Relaxed structures: NbCrTe5

Films of NbCrTe5 were cut with (001), (010) or (100) faces. Each has the bulk's composition, and bare surfaces. Indices refer to the conventional cell of the ordered crystal (P21/m). The in-plane lattice was held at the bulk's, and all atoms relaxed.

The (001) surface of NbCrTe5 (P21/m), 20.1 Å film, spin-polarized, relaxed in PBEsol:
28
Lattice="3.7036 0 0 0 9.7958 0 0 0 31.2731" pbc="T T F"
Te 0.926 5.82 6.51
Cr 2.778 3.873 6.867
Te 0.926 2.044 7.091
Te 2.778 8.363 7.937
Te 2.778 4.624 9.329
Nb 0.926 6.756 9.338
Te 0.926 1.729 10.344
Te 2.778 8.408 10.754
Nb 2.778 3.275 11.889
Te 0.926 5.451 11.991
Te 0.926 1.57 13.187
Te 2.778 8.085 14.133
Cr 0.926 6.2 14.543
Te 2.778 4.252 14.695
Te 0.926 0.869 16.578
Cr 2.778 8.718 16.731
Te 0.926 6.832 17.14
Te 2.778 3.551 18.086
Te 2.778 9.466 19.282
Nb 0.926 1.846 19.385
Te 0.926 6.509 20.519
Te 2.778 3.392 20.929
Te 0.926 0.497 21.944
Nb 2.778 8.162 21.935
Te 0.926 6.554 23.336
Te 2.778 3.077 24.182
Cr 0.926 1.248 24.406
Te 2.778 9.097 24.763

The (010) surface of NbCrTe5 (P21/m), 9.3 Å film, spin-polarized, relaxed in PBEsol:
35
Lattice="11.1731 -0.0008 0 -4.2357 8.8327 0 0 0 20.4039" pbc="T T F"
Te 3.276 7.809 6.156
Te 0.866 0.971 6.277
Te 4.773 4.355 6.273
Te -0.352 7.081 6.426
Te -2.793 5.881 6.475
Cr 2.825 2.768 6.729
Nb 9.356 0.71 7.002
Cr 3.929 6.003 8.168
Te -1.372 3.081 8.344
Te 1.733 4.469 8.315
Te 4.003 1.201 8.385
Te 7.286 1.921 8.351
Nb -2.243 7.883 8.355
Te 6.051 7.624 8.513
Nb 9.237 0.879 10.202
Te 1.017 0.986 10.202
Cr 2.907 2.915 10.202
Te 4.97 4.568 10.202
Te -2.774 5.809 10.202
Te -0.267 7.017 10.202
Te 2.989 7.593 10.202
Te 6.051 7.624 11.891
Te 4.003 1.201 12.019
Nb -2.243 7.883 12.049
Te 7.286 1.921 12.053
Te -1.372 3.081 12.06
Te 1.733 4.469 12.089
Cr 3.929 6.003 12.236
Nb 9.356 0.71 13.402
Cr 2.825 2.768 13.675
Te -2.793 5.881 13.929
Te -0.352 7.081 13.977
Te 0.866 0.971 14.127
Te 4.773 4.355 14.131
Te 3.276 7.809 14.248

The (100) surface of NbCrTe5 (P21/m), 8.8 Å film, spin-polarized, relaxed in PBEsol:
14
Lattice="3.7036 0 0 0 11.1731 0 0 0 19.884" pbc="T T F"
Te 2.778 3.133 6.558
Te 2.778 6.83 6.791
Te 0.926 10.386 6.778
Nb 0.926 1.629 7.862
Cr 0.926 8.089 8.038
Te 2.778 0.786 9.822
Te 2.778 8.998 9.754
Te 0.926 3.449 10.062
Te 0.926 6.411 10.13
Cr 2.778 7.319 11.846
Nb 2.778 2.606 12.022
Te 2.778 5.022 13.106
Te 0.926 8.578 13.093
Te 0.926 1.102 13.326
